Relaxed surfaces of AgBSe2 (I-42d)

Miller indices refer to the conventional cell with roughly a = 5.8 Å, c = 9.3 Å. A slab's termination, or an adsorbate's site, needn't be the most stable one. Unless it was free, the lattice is the bulk crystal's, which may come from another functional.

A (110) slab (6 Ag, 6 B and 12 Se atoms), relaxed in r2SCAN:
24
Lattice="6.1295 0 0 -0.6627 6.0936 0 0 0 25.29" pbc="T T F"
Se 3.696 5.508 6.842
Se 0.137 2.03 7.836
Ag 2.596 3.341 7.845
B 5.709 0.04 8.061
Ag 2.684 6.051 9.187
Se 0.086 5.087 9.305
B -0.288 3.03 9.6
Se 3.854 2.479 9.994
Se 0.797 2.443 11.285
B 2.758 3.048 11.675
Ag 5.461 6.008 11.706
Se 2.983 5.127 11.848
Se 3.314 2.08 13.442
B 3.089 0.001 13.615
Ag 5.792 2.961 13.584
Se 0.466 5.489 14.005
Se 3.523 5.526 15.296
B -0.619 6.076 15.691
Se 0.417 2.04 15.986
Ag 3.015 3.004 16.103
B 5.377 3.087 17.229
Ag 2.927 0.294 17.445
Se -0.195 5.077 17.454
Se 4.028 2.461 18.448

A (102) slab (12 Ag, 12 B and 24 Se atoms), relaxed in r2SCAN with the first 16 atoms held:
48
Lattice="5.7887 0 0 0 14.7411 0 0 0 23.9334" pbc="T T F"
Se 4.342 12.402 10.783
Se 4.806 0.982 11.071
B 0 2.824 11.071
Ag 0 6.51 11.071
Se 3.877 8.352 11.071
Ag 0 10.195 11.071
B 0 13.88 11.071
Se 4.342 4.302 11.358
Se 1.447 2.759 12.575
Ag 2.894 0.551 12.863
B 2.894 4.236 12.863
Se 1.912 6.079 12.863
B 2.894 7.922 12.863
Ag 2.894 11.607 12.863
Se 0.983 13.45 12.863
Se 1.447 9.399 13.15
Se 4.413 2.265 6.923
Se 4.837 5.469 7.28
Se 3.645 12.732 7.336
Se 4.342 8.658 7.821
Ag 5.295 14.689 7.801
B 5.315 3.624 7.918
Ag 5.537 11.101 7.892
B 5.536 7.107 8.219
Se 1.56 7.106 8.931
Ag 3.001 1.299 8.981
Ag 3.063 4.843 9.133
B 2.969 12.43 9.19
Se 0.941 3.246 9.29
B 2.878 8.772 9.306
Se 1.897 10.569 9.253
Se 1.44 13.929 9.525
Se 4.335 7.873 14.408
Se 3.835 3.815 14.644
B 5.773 13.03 14.627
B 0.075 9.371 14.743
Se 4.791 11.233 14.68
Ag 0.169 2.218 14.8
Ag 0.106 5.762 14.952
Se 4.454 14.696 15.003
B 2.642 14.695 15.714
B 2.421 3.437 16.015
Ag 2.642 10.7 16.041
Ag 2.4 7.113 16.133
Se 1.448 13.144 16.113
Se 0.751 9.07 16.597
Se 1.943 1.592 16.653
Se 1.519 4.795 17.011
